Relaxed surfaces of CaPd2Si2 (I4/mmm)

Miller indices refer to the conventional cell with roughly a = 4.2 Å, c = 9.9 Å. A slab's termination, or an adsorbate's site, needn't be the most stable one. Unless it was free, the lattice is the bulk crystal's, which may come from another functional.

A (103) slab with OH added as an adsorbate (Ca8HOPd16Si16), relaxed in r2SCAN with the first 20 atoms held:
42
Lattice="2.0946 7.997 0 -8.3783 0 0 0 0 24.089" pbc="T T F"
Pd -6.285 1.532 6.534
Pd -2.096 1.532 6.534
Si -4.19 7.161 6.707
Si 0 7.161 6.707
Ca -6.284 4.75 6.915
Ca -2.095 4.75 6.915
Si -4.191 2.401 7.199
Si -0.001 2.401 7.199
Pd -6.284 7.898 7.562
Pd -2.095 7.898 7.562
Pd -4.189 6.237 8.903
Pd 0 6.237 8.903
Si -4.189 3.778 9.13
Si 0 3.778 9.13
Ca -6.284 1.445 9.498
Ca -2.095 1.445 9.498
Si -6.284 7.018 9.879
Si -2.095 7.018 9.879
Pd -6.284 4.568 10.105
Pd -2.095 4.568 10.105
Pd -4.196 2.973 11.492
Pd 0 2.977 11.505
Si -4.186 0.52 11.701
Si -0.006 0.518 11.704
Ca -4.194 6.1 12.094
Ca 0.001 6.097 12.098
Si -6.283 3.767 12.48
Si -2.102 3.755 12.469
Pd -6.289 1.308 12.674
Pd -2.094 1.291 12.703
Pd -6.289 7.661 14.041
Pd -2.098 7.673 14.035
Si -6.29 5.138 14.416
Si -2.099 5.191 14.358
Ca -4.119 2.814 14.718
Ca -0.08 2.825 14.728
Si -6.289 0.396 14.866
Si -2.098 0.385 14.881
Pd -4.195 6.027 15.06
Pd -0.005 6.041 15.093
O -2.087 1.747 16.015
H -2.089 1.5 16.948

A (103) slab with OH added as an adsorbate (Ca8HOPd16Si16), relaxed in r2SCAN with the first 20 atoms held:
42
Lattice="2.0946 7.997 0 -8.3783 0 0 0 0 24.089" pbc="T T F"
Pd -6.285 1.532 6.534
Pd -2.096 1.532 6.534
Si -4.19 7.161 6.707
Si 0 7.161 6.707
Ca -6.284 4.75 6.915
Ca -2.095 4.75 6.915
Si -4.191 2.401 7.199
Si -0.001 2.401 7.199
Pd -6.284 7.898 7.562
Pd -2.095 7.898 7.562
Pd -4.189 6.237 8.903
Pd 0 6.237 8.903
Si -4.189 3.778 9.13
Si 0 3.778 9.13
Ca -6.284 1.445 9.498
Ca -2.095 1.445 9.498
Si -6.284 7.018 9.879
Si -2.095 7.018 9.879
Pd -6.284 4.568 10.105
Pd -2.095 4.568 10.105
Pd -0.003 2.938 11.476
Pd -4.193 2.968 11.468
Si -4.19 0.533 11.696
Si -0.003 0.5 11.728
Ca -4.178 6.073 12.079
Ca -0.014 6.076 12.081
Si -2.095 3.734 12.445
Si -6.29 3.75 12.463
Pd -6.288 1.292 12.688
Pd -2.095 1.298 12.701
Pd -2.089 7.676 13.991
Pd -6.294 7.641 14.056
Si -2.086 5.092 14.39
Si -6.295 5.117 14.49
Ca -4.253 2.795 14.728
Ca 0.054 2.799 14.728
Si -6.28 0.345 14.857
Si -2.102 0.428 14.909
Pd -4.161 6.009 14.984
Pd -0.029 6.053 14.986
O -6.294 3.684 15.723
H -6.293 4.061 16.613
